Relaxed structures from a DFT study of a regular Si-Si bond near the interface of SiO2 on Si(001)

They can include metastable forms and reference structures, such as a clean host or a free molecule. Learned potentials proposed many of the starting structures, and made any amorphous part.

A reaction's end (H8O87Si166), relaxed in r2SCAN:
261
Lattice="12.1738 0 0 0 12.1738 0 -0.3008 0.1299 29.8115" pbc="T T T"
O 0.971 8.327 0.01
O 5.975 6.079 0.108
Si 9.363 11.266 0.123
O 3.792 1.392 0.219
Si 2.465 8.954 0.414
Si 2.242 0.93 0.548
O 10.42 10.099 0.48
Si 4.486 5.557 0.64
Si 11.73 7.686 0.648
Si 7.119 10.579 0.636
Si 5.274 1.924 0.694
Si 11.93 3.93 0.744
Si 7.461 6.63 0.682
Si 9.573 3.292 0.882
O 9.895 0.309 1.033
Si 2.32 10.988 1.687
Si 3.52 7.344 1.831
Si 6.113 0.092 1.927
Si 7.203 8.601 1.941
Si 10.909 9.446 1.928
Si 1.117 2.446 1.966
Si 8.425 4.972 2.033
Si 12.101 5.88 2.008
Si 4.824 3.741 2.071
Si 9.676 1.413 2.226
Si 5.326 8.018 3.248
Si 0.515 10.427 3.172
Si 4.174 11.57 3.151
Si 2.925 3.147 3.324
Si 1.767 6.653 3.272
Si 9.041 9.106 3.336
Si 7.809 0.706 3.433
Si 6.65 4.292 3.407
Si 10.245 5.566 3.4
Si 11.587 1.794 3.466
Si 3.549 1.228 4.571
Si 5.996 6.185 4.644
Si 1.127 8.561 4.553
Si 4.751 9.814 4.635
Si 10.877 3.69 4.705
Si 2.367 4.925 4.73
Si 8.443 10.977 4.671
Si -0.045 12.118 4.733
Si 7.206 2.493 4.793
Si 9.65 7.356 4.768
Si 1.783 0.618 6.027
Si 5.335 1.843 6.027
Si 4.205 5.537 6.045
Si 11.522 7.98 6.027
Si 2.931 9.167 5.982
Si 6.596 10.379 6.015
Si 9.064 3.081 6.087
Si 0.523 4.315 6.056
Si 7.799 6.745 6.066
Si 10.261 11.565 6.053
Si 9.669 1.237 7.405
Si 1.143 2.463 7.376
Si 4.777 3.684 7.388
Si 8.428 4.912 7.42
Si -0.073 6.144 7.399
Si 3.568 7.362 7.384
Si 7.204 8.569 7.415
Si 10.878 9.764 7.425
Si 2.359 10.975 7.391
Si 5.987 12.203 7.385
Si 7.823 0.645 8.741
Si 2.957 3.086 8.747
Si 11.494 1.864 8.751
Si 6.6 4.28 8.765
Si 10.27 5.529 8.755
Si 1.754 6.734 8.754
Si 5.388 7.947 8.774
Si 9.042 9.151 8.778
Si 0.53 10.401 8.765
Si 4.174 11.581 8.756
Si -0.075 0.06 10.125
Si 3.562 1.253 10.1
Si 7.232 2.465 10.121
Si 10.896 3.7 10.113
Si 2.372 4.907 10.119
Si 5.986 6.101 10.139
Si 9.636 7.311 10.142
Si 1.123 8.556 10.1
Si 4.785 9.773 10.125
Si 8.434 11.003 10.108
Si 1.746 0.667 11.49
Si 5.392 1.851 11.454
Si 9.062 3.109 11.474
Si 0.567 4.283 11.479
Si 4.169 5.502 11.527
Si 7.814 6.684 11.516
Si 11.478 7.931 11.465
Si 2.948 9.144 11.451
Si 6.61 10.401 11.47
Si 10.258 11.631 11.463
Si 9.679 1.303 12.829
Si -0.035 6.107 12.819
Si 7.187 8.553 12.798
Si 10.831 9.771 12.776
Si 2.333 10.966 12.778
Si 5.995 12.228 12.836
Si 1.186 2.489 12.899
Si 4.807 3.644 12.857
Si 8.445 4.87 12.927
Si 3.531 7.354 12.863
Si 8.99 9.201 14.129
Si 0.499 10.327 14.098
Si 4.142 11.555 14.142
Si 7.829 0.751 14.17
Si 11.496 1.907 14.218
Si 10.356 5.516 14.196
Si 5.373 7.982 14.177
Si 3.051 3.016 14.294
Si 6.578 4.229 14.29
Si 1.736 6.702 14.26
Si 9.721 7.406 15.448
Si 8.37 11.07 15.447
Si -0.1 12.157 15.424
Si 5.976 6.168 15.503
Si 3.593 1.105 15.636
Si 10.924 3.714 15.646
Si 2.507 4.895 15.61
Si 1.05 8.55 15.571
Si 4.775 9.785 15.564
Si 7.151 2.395 15.758
Si 7.944 6.594 16.664
Si 10.281 11.445 16.732
Si 1.776 0.107 16.81
Si 2.83 9.358 16.833
Si 6.444 10.928 16.791
Si 8.891 3.556 16.898
Si 0.685 4.327 16.934
Si 11.25 8.469 16.9
Si 5.541 1.049 17.009
Si 4.305 5.577 17.03
O 8.295 5.067 17.147
O 10.733 9.965 17.272
O 2.323 10.828 17.336
O 0.399 5.788 17.599
H 4.794 4.354 17.736
H 10.036 0.161 17.899
O 7.847 7.625 17.927
O 1.26 0.775 18.204
O 1.048 3.365 18.206
O 3.065 8.43 18.18
O 6.893 10.163 18.19
O 9.235 3.104 18.438
O 11.347 7.85 18.41
Si 4.142 7.306 18.667
Si 11.715 6.349 18.845
Si 7.029 8.678 18.829
Si 1.591 2.1 19.049
O 10.376 5.471 18.997
O 5.535 8.082 18.977
Si 4.613 1.346 19.21
O 3.202 2.19 19.244
Si 9.674 4.152 19.604
O 4.337 12.021 19.816
O 3.716 6.723 20.148
O 5.625 2.14 20.201
O 0.432 6.326 20.174
O 7.832 8.81 20.222
O 8.406 4.642 20.449
O 0.797 1.978 20.455
O 10.769 3.419 20.503
H 2.142 11.004 20.592
O 6.071 5.722 20.806
O 10.596 0.873 21.142
O 8.005 1.47 21.077
H 2.417 7.963 21.106
O 8.726 11.14 21.129
Si 3.47 11.39 21.06
Si 11.546 2.196 21.181
Si 4.707 6.36 21.402
Si 6.556 2.029 21.518
Si 7.27 4.926 21.537
Si 8.127 9.696 21.544
Si 9.114 0.439 21.645
Si 0.547 6.935 21.662
O 4.215 10.101 21.694
O 1.727 8.029 21.775
O 6.734 3.516 22.131
O 11.326 7.64 22.053
O 3.35 0.352 22.213
O 5.071 7.703 22.212
O 4.001 5.246 22.331
O 6.73 9.828 22.335
O 9.201 9.025 22.526
O 5.869 1.07 22.64
O 0.784 5.661 22.635
Si 5.243 9.262 22.605
O 11.798 2.649 22.716
O 7.776 5.839 22.778
Si 4.343 1.134 23.214
O 3.907 2.684 23.168
O 9.963 4.557 23.193
Si 10.4 8.225 23.225
O 9.027 0.53 23.264
Si 3.882 4.229 23.586
Si 11.012 3.512 23.831
Si 8.957 5.64 23.868
O 9.755 7.021 24.107
Si 1.086 5.306 24.172
O 11.295 9.138 24.226
O 4.991 9.429 24.205
O 2.457 4.489 24.294
O 11.308 0.208 24.445
Si 9.863 0.911 24.581
O 4.253 0.456 24.689
O 10.134 2.502 24.744
O -0.095 4.331 24.735
O 5.05 4.508 24.677
O 1.15 6.671 25.017
O 1.709 11.976 24.959
O 4.806 7.049 25.132
O 8.405 5.09 25.272
Si 5.441 8.499 25.461
O 7.067 8.487 25.62
Si 0.231 12.138 25.597
Si 11.182 9.366 25.836
Si 3.094 12.27 25.764
O 9.091 0.462 25.904
Si 4.959 5.615 25.858
O 9.591 9.415 26.098
O -0.238 10.738 26.3
O 0.313 1.306 26.546
Si 1.128 7.373 26.472
O 2.268 8.518 26.506
H 10.454 3.035 26.65
O 11.869 8.121 26.634
Si 8.074 9.276 26.626
O 2.901 1.384 26.737
O 6.297 5.747 26.734
O 3.323 10.999 26.73
Si 7.774 5.08 26.757
O 3.686 5.245 26.766
O 7.462 10.77 26.784
O 4.824 8.964 26.89
H 11.188 4.284 27.084
O 7.451 3.571 27.217
Si 8.276 12.11 27.18
Si 3.331 9.475 27.263
O 10.514 3.663 27.379
Si 1.545 1.922 27.456
O 1.747 3.545 27.599
O 1.379 6.188 27.57
O 7.254 1.047 27.73
O 8.715 5.949 27.746
Si 2.485 4.998 27.806
O 8.168 8.531 28.056
Si 7.256 2.514 28.41
O 9.31 11.747 28.367
Si 8.729 7.193 28.804
O 3.019 9.383 28.85
O 1.251 1.214 28.885
O 5.842 2.6 29.214
H -0.035 4.353 29.202
H 6.038 10.495 29.199
O 3.159 5.158 29.272
O 10.265 7.443 29.334
O 8.493 2.748 29.409

A reaction's end (H8O87Si166), relaxed in r2SCAN:
261
Lattice="12.1738 0 0 0 12.1738 0 -0.3008 0.1299 29.8115" pbc="T T T"
Si 9.364 11.312 0.138
O 3.815 1.396 0.196
O 5.912 6.072 0.22
Si 2.523 8.976 0.429
O 10.373 10.074 0.414
Si 2.272 0.934 0.563
Si 11.807 7.686 0.595
Si 7.111 10.636 0.628
Si 5.292 1.948 0.657
Si 9.599 3.402 0.672
Si 4.392 5.53 0.709
Si 12.041 3.844 0.833
Si 7.268 6.555 1.014
O 9.97 0.253 1.123
Si 2.341 10.998 1.695
Si 6.126 0.137 1.935
Si 3.5 7.354 1.874
Si 10.907 9.438 1.856
Si 1.201 2.41 2.047
Si 12.109 5.867 1.975
Si 7.19 8.679 1.955
Si 9.677 1.517 2.148
Si 4.821 3.714 2.099
Si 8.417 4.856 2.119
Si 0.502 10.431 3.143
Si 4.19 11.589 3.159
Si 1.734 6.67 3.289
Si 5.322 8.012 3.272
Si 9.067 9.111 3.325
Si 7.855 0.738 3.411
Si 2.966 3.122 3.393
Si 10.256 5.576 3.394
Si 11.57 1.812 3.457
Si 6.62 4.263 3.47
Si 3.571 1.211 4.623
Si 1.113 8.582 4.557
Si 4.758 9.827 4.644
Si 10.891 3.703 4.706
Si 2.365 4.935 4.738
Si 5.994 6.181 4.674
Si 8.451 10.992 4.65
Si 12.11 12.126 4.711
Si 7.207 2.462 4.826
Si 9.658 7.359 4.765
Si 1.765 0.61 6.026
Si 11.519 7.993 6.035
Si 2.926 9.177 5.982
Si 6.614 10.382 6.01
Si 10.262 11.565 6.05
Si 5.347 1.825 6.072
Si 9.074 3.09 6.088
Si 0.525 4.322 6.067
Si 4.194 5.546 6.063
Si 7.811 6.749 6.072
Si 9.674 1.239 7.403
Si 1.142 2.462 7.378
Si 4.778 3.686 7.4
Si 8.433 4.914 7.425
Si -0.072 6.154 7.404
Si 3.563 7.374 7.394
Si 7.207 8.573 7.417
Si 10.874 9.772 7.433
Si 2.354 10.978 7.397
Si 6 12.187 7.409
Si 7.835 0.644 8.751
Si 11.495 1.865 8.755
Si 2.955 3.085 8.751
Si 6.602 4.285 8.771
Si 10.272 5.533 8.761
Si 1.751 6.742 8.763
Si 5.389 7.953 8.777
Si 9.041 9.154 8.786
Si 0.528 10.402 8.772
Si 4.173 11.576 8.763
Si -0.075 0.061 10.13
Si 3.564 1.252 10.102
Si 7.234 2.467 10.123
Si 10.896 3.701 10.116
Si 2.369 4.908 10.12
Si 5.985 6.105 10.143
Si 9.634 7.313 10.148
Si 1.12 8.559 10.11
Si 4.782 9.771 10.133
Si 8.438 11.003 10.119
Si 1.748 0.666 11.492
Si 5.393 1.851 11.456
Si 9.061 3.111 11.477
Si 0.566 4.284 11.482
Si 4.167 5.503 11.528
Si 7.812 6.687 11.52
Si 11.476 7.934 11.47
Si 2.946 9.143 11.46
Si 6.608 10.402 11.476
Si 10.261 11.63 11.471
Si 9.678 1.303 12.831
Si -0.035 6.11 12.82
Si 7.184 8.554 12.804
Si 10.829 9.771 12.785
Si 2.33 10.967 12.783
Si 5.992 12.228 12.839
Si 1.189 2.489 12.899
Si 4.805 3.644 12.857
Si 8.441 4.871 12.93
Si 3.529 7.352 12.868
Si 8.987 9.2 14.136
Si 0.497 10.328 14.104
Si 4.139 11.557 14.146
Si 7.826 0.748 14.169
Si 11.498 1.905 14.216
Si 10.354 5.52 14.194
Si 5.371 7.979 14.183
Si 3.051 3.016 14.297
Si 6.573 4.227 14.291
Si 1.733 6.702 14.263
Si -0.105 12.159 15.429
Si 5.971 6.162 15.509
Si 9.714 7.403 15.454
Si 8.367 11.069 15.451
Si 3.59 1.107 15.643
Si 10.93 3.718 15.633
Si 2.506 4.896 15.611
Si 1.046 8.55 15.574
Si 4.77 9.785 15.565
Si 7.146 2.389 15.754
Si 7.94 6.578 16.668
Si 10.277 11.444 16.738
Si 1.77 0.111 16.816
Si 2.824 9.361 16.833
Si 6.44 10.924 16.793
Si 8.898 3.543 16.873
Si 0.685 4.328 16.933
Si 11.245 8.466 16.903
Si 5.538 1.045 17.015
Si 4.298 5.578 17.039
O 8.297 5.05 17.143
O 10.731 9.963 17.275
O 2.319 10.831 17.337
O 0.405 5.788 17.604
H 4.784 4.354 17.746
H 10.033 0.155 17.907
O 7.831 7.603 17.935
O 1.252 0.772 18.213
O 1.049 3.362 18.203
O 3.056 8.436 18.181
O 6.888 10.15 18.186
O 9.274 3.072 18.4
O 11.339 7.844 18.413
Si 4.125 7.309 18.675
Si 11.709 6.342 18.846
Si 7.019 8.667 18.83
O 10.375 5.457 18.985
O 5.522 8.081 18.989
Si 1.584 2.1 19.055
Si 4.608 1.337 19.218
O 3.196 2.181 19.253
Si 9.667 4.131 19.571
O 4.333 12.011 19.826
O 5.619 2.13 20.207
O 0.414 6.321 20.183
O 3.68 6.739 20.156
O 7.83 8.804 20.218
O 8.349 4.607 20.346
O 0.786 1.994 20.459
O 10.737 3.415 20.513
H 2.126 11.021 20.603
O 6.014 5.695 20.755
O 10.597 0.87 21.14
O 8.003 1.464 21.077
H 2.369 8.003 21.114
O 8.731 11.136 21.123
Si 3.461 11.386 21.069
Si 11.534 2.202 21.189
Si 4.681 6.357 21.395
Si 6.558 2.031 21.52
Si 7.245 4.921 21.455
Si 8.115 9.698 21.535
Si 9.116 0.435 21.645
Si 0.517 6.94 21.668
O 4.183 10.079 21.699
O 1.671 8.062 21.775
O 6.738 3.527 22.113
O 11.279 7.614 22.059
O 3.361 0.343 22.226
O 5.082 7.692 22.206
O 3.983 5.255 22.347
O 6.708 9.848 22.305
O 9.165 9.021 22.539
O 0.783 5.68 22.648
O 7.797 5.882 22.636
Si 5.237 9.255 22.594
O 5.875 1.084 22.655
O 11.784 2.655 22.724
O 9.96 4.562 23.145
Si 4.347 1.139 23.222
O 3.899 2.686 23.163
Si 10.357 8.207 23.231
O 9.033 0.524 23.261
Si 3.853 4.227 23.591
Si 10.986 3.519 23.835
Si 8.917 5.628 23.773
O 9.696 7.003 24.11
Si 1.064 5.309 24.185
O 11.263 9.122 24.221
O 5.01 9.421 24.2
O 2.426 4.471 24.298
O 11.319 0.259 24.445
Si 9.858 0.935 24.579
O 4.258 0.47 24.702
O 10.084 2.529 24.737
O -0.132 4.353 24.736
O 5.009 4.501 24.699
O 1.163 6.668 25.039
O 1.712 12.003 24.968
O 8.231 4.998 25.089
O 4.824 7.048 25.138
Si 5.451 8.502 25.463
Si 0.231 12.167 25.599
O 7.076 8.486 25.653
Si 11.181 9.38 25.825
Si 3.098 12.281 25.775
O 9.096 0.421 25.883
Si 4.923 5.615 25.87
O 9.593 9.425 26.119
O -0.241 10.753 26.276
Si 1.124 7.377 26.489
O 2.27 8.517 26.542
O 0.316 1.313 26.576
Si 7.759 5.111 26.621
O 11.869 8.139 26.625
Si 8.078 9.292 26.649
O 3.325 10.998 26.727
O 2.911 1.383 26.763
O 3.651 5.286 26.788
O 6.264 5.7 26.76
O 7.455 10.772 26.827
O 4.833 8.969 26.888
Si 8.244 12.148 27.16
O 7.643 3.662 27.308
O 8.836 6.16 27.27
Si 3.344 9.48 27.273
Si 1.554 1.923 27.477
O 7.182 1.108 27.576
O 1.745 3.548 27.597
O 1.35 6.203 27.603
Si 2.449 5.007 27.826
O 8.219 8.536 28.089
Si 7.262 2.511 28.386
O 9.253 11.861 28.392
Si 9.015 7.182 28.505
H 9.987 4.566 28.56
O 1.252 1.236 28.914
O 3.082 9.4 28.869
O 10.451 7.486 29.145
O 5.825 2.645 29.155
H 6.032 10.529 29.195
H 0.065 4.253 29.27
O 9.434 4.811 29.311
O 3.126 5.152 29.294
O 8.444 2.477 29.467
H 8.056 6.72 29.606
O 0.744 8.472 29.806

A reaction's end (H8O87Si166), relaxed in r2SCAN:
261
Lattice="12.1738 0 0 0 12.1738 0 -0.3008 0.1299 29.8115" pbc="T T T"
O 5.91 6.059 0.118
Si 9.288 11.206 0.058
O 3.794 1.355 0.228
Si 2.499 8.95 0.39
O 10.288 9.97 0.385
Si 2.236 0.909 0.523
Si 11.804 7.601 0.599
Si 5.263 1.908 0.7
Si 11.888 3.869 0.689
Si 4.408 5.537 0.668
Si 7.042 10.634 0.665
Si 9.529 3.194 0.784
Si 7.323 6.593 0.767
O 9.892 0.175 1.041
Si 2.3 10.97 1.664
Si 3.501 7.342 1.846
Si 10.859 9.368 1.817
Si 1.09 2.412 1.934
Si 7.153 8.631 1.919
Si 6.075 0.111 1.989
Si 8.415 4.893 1.967
Si 12.109 5.812 1.984
Si 4.789 3.718 2.071
Si 9.649 1.34 2.17
Si 0.463 10.38 3.101
Si 4.131 11.555 3.159
Si 2.887 3.12 3.314
Si 1.75 6.617 3.271
Si 5.307 7.99 3.255
Si 9.029 9.066 3.294
Si 7.806 0.69 3.441
Si 11.549 1.765 3.425
Si 6.629 4.274 3.384
Si 10.224 5.527 3.351
Si 1.088 8.537 4.52
Si 3.513 1.208 4.571
Si 5.984 6.159 4.641
Si 4.73 9.797 4.63
Si 8.432 10.941 4.649
Si 10.851 3.659 4.676
Si 2.352 4.896 4.728
Si 9.626 7.317 4.731
Si 12.096 12.078 4.683
Si 7.199 2.483 4.785
Si 1.74 0.587 6.005
Si 5.317 1.827 6.01
Si 0.496 4.29 6.036
Si 4.191 5.508 6.038
Si 11.494 7.952 6.001
Si 2.9 9.139 5.958
Si 6.583 10.356 6
Si 10.246 11.537 6.033
Si 9.052 3.067 6.081
Si 7.788 6.721 6.055
Si 9.653 1.212 7.388
Si 1.114 2.436 7.358
Si 4.764 3.66 7.383
Si 8.417 4.894 7.417
Si 12.08 6.122 7.381
Si 3.548 7.34 7.368
Si 7.19 8.548 7.402
Si 10.86 9.738 7.407
Si 2.335 10.95 7.371
Si 5.974 12.186 7.368
Si 7.808 0.627 8.729
Si 11.473 1.843 8.742
Si 2.934 3.061 8.73
Si 1.735 6.711 8.739
Si 4.155 11.562 8.735
Si 6.586 4.26 8.759
Si 10.257 5.513 8.751
Si 5.37 7.928 8.759
Si 9.027 9.133 8.769
Si 0.512 10.375 8.751
Si 3.546 1.233 10.087
Si 7.221 2.446 10.114
Si 10.882 3.681 10.106
Si 2.355 4.884 10.106
Si 5.971 6.084 10.13
Si 9.623 7.296 10.136
Si 1.109 8.533 10.09
Si 4.77 9.757 10.109
Si 8.422 10.987 10.099
Si -0.09 12.212 10.114
Si 5.376 1.835 11.445
Si 2.935 9.126 11.44
Si 1.731 0.648 11.482
Si 9.049 3.092 11.47
Si 0.552 4.265 11.473
Si 4.154 5.483 11.517
Si 7.8 6.669 11.508
Si 11.466 7.914 11.46
Si 6.595 10.386 11.459
Si 10.246 11.616 11.459
Si 9.672 1.29 12.828
Si -0.047 6.09 12.816
Si 7.174 8.54 12.788
Si 10.822 9.756 12.772
Si 2.322 10.949 12.77
Si 5.984 12.214 12.828
Si 1.174 2.474 12.896
Si 4.796 3.63 12.853
Si 8.432 4.855 12.922
Si 3.52 7.337 12.854
Si 8.977 9.189 14.12
Si 0.491 10.314 14.096
Si 4.132 11.539 14.135
Si 7.818 0.742 14.163
Si 11.487 1.9 14.225
Si 10.341 5.501 14.196
Si 5.362 7.968 14.17
Si 3.04 3.002 14.292
Si 6.568 4.219 14.288
Si 1.726 6.686 14.255
Si 9.706 7.396 15.441
Si 8.361 11.059 15.436
Si -0.103 12.146 15.425
Si 5.972 6.161 15.503
Si 3.588 1.089 15.631
Si 2.501 4.884 15.61
Si 1.045 8.534 15.569
Si 4.767 9.771 15.56
Si 10.917 3.712 15.66
Si 7.146 2.386 15.757
Si 7.936 6.594 16.675
Si 10.272 11.434 16.723
Si 1.777 0.09 16.812
Si 2.828 9.334 16.837
Si 6.438 10.919 16.785
Si 8.879 3.553 16.912
Si 0.685 4.327 16.948
Si 11.239 8.455 16.89
Si 5.536 1.038 17.006
Si 4.304 5.565 17.031
O 8.278 5.063 17.146
O 10.723 9.952 17.256
O 2.319 10.806 17.331
O 0.429 5.785 17.629
H 4.798 4.334 17.719
H 10.024 0.148 17.891
O 7.85 7.625 17.938
O 1.275 0.76 18.206
O 1.046 3.343 18.201
O 3.067 8.405 18.18
O 6.89 10.16 18.181
O 11.327 7.836 18.397
O 9.209 3.102 18.453
Si 4.152 7.289 18.678
Si 7.033 8.684 18.843
Si 11.711 6.346 18.857
O 10.385 5.444 18.972
O 5.538 8.08 18.975
Si 1.6 2.087 19.052
Si 4.621 1.347 19.214
O 3.212 2.194 19.234
Si 9.686 4.14 19.617
O 4.337 12.029 19.824
O 5.649 2.142 20.184
O 0.389 6.356 20.205
O 3.744 6.694 20.157
O 7.83 8.843 20.233
O 0.812 1.959 20.457
O 10.792 3.398 20.491
O 8.446 4.656 20.486
H 2.144 11.036 20.628
O 6.125 5.758 20.83
O 8.024 1.47 21.08
H 2.454 7.964 21.092
Si 3.475 11.422 21.088
O 10.614 0.872 21.184
Si 11.569 2.191 21.201
O 8.745 11.148 21.2
Si 4.745 6.368 21.419
Si 6.575 2.035 21.509
Si 7.303 4.934 21.569
Si 8.134 9.698 21.58
Si 9.128 0.454 21.699
Si 0.577 6.967 21.687
O 1.74 8.085 21.726
O 4.226 10.14 21.724
O 6.741 3.521 22.123
O 3.362 0.409 22.216
O 5.066 7.728 22.209
O 11.385 7.661 22.17
O 4.077 5.25 22.369
O 6.736 9.829 22.364
O 9.209 8.985 22.527
O 5.877 1.091 22.631
O 0.902 5.681 22.618
Si 5.242 9.28 22.631
O 11.847 2.671 22.718
O 7.798 5.808 22.841
Si 4.364 1.168 23.229
O 3.928 2.72 23.241
O 10.046 4.606 23.188
O 9.028 0.6 23.308
Si 10.402 8.242 23.301
Si 3.949 4.269 23.651
Si 11.077 3.543 23.843
Si 9.008 5.629 23.904
Si 1.145 5.357 24.175
O 9.756 7.028 24.163
O 4.958 9.414 24.221
O 11.224 9.195 24.317
O 2.546 4.601 24.376
O 11.273 0.228 24.513
Si 9.853 0.993 24.638
O 4.294 0.465 24.692
O -0.011 4.357 24.722
O 5.131 4.525 24.736
O 10.179 2.571 24.752
O 1.734 12.086 24.921
O 1.122 6.749 24.982
O 4.876 7.05 25.248
O 8.507 5.001 25.305
Si 5.503 8.532 25.48
O 7.104 8.5 25.566
Si 0.264 12.199 25.599
Si 3.115 0.137 25.752
Si 5.065 5.613 25.94
Si 11.197 9.473 25.929
O 9.038 0.646 25.96
O 9.671 9.759 26.314
O -0.079 10.786 26.328
Si 1.145 7.429 26.446
O 0.345 1.376 26.537
O 2.315 8.542 26.476
O 7.465 10.751 26.522
O 2.947 1.421 26.741
Si 7.821 4.835 26.747
O -0.267 8.194 26.681
Si 8.147 9.162 26.69
O 3.3 11.036 26.725
O 6.434 5.671 26.806
O 3.812 5.227 26.878
O 4.865 9.035 26.901
O 8.925 7.607 26.983
O 7.361 3.325 27.062
Si 8.201 12.038 27.085
Si 3.355 9.509 27.238
Si 1.583 1.957 27.439
O 1.437 6.223 27.517
O 1.774 3.575 27.597
O 7.111 0.87 27.767
Si 2.509 5.022 27.796
O 8.876 5.263 27.956
Si 7.199 2.363 28.345
Si 9.212 6.815 28.289
O 7.552 9.047 28.269
H 6.74 9.563 28.31
O 9.215 11.729 28.331
O 3.047 9.392 28.835
O 1.265 1.238 28.865
H -0.147 4.268 29.109
O 5.844 2.574 29.232
O 10.467 7.185 29.215
O 8.493 2.661 29.282
O 3.071 5.169 29.317
H 7.979 7.05 29.337
H 5.804 10.631 29.325
O 0.722 8.413 29.803
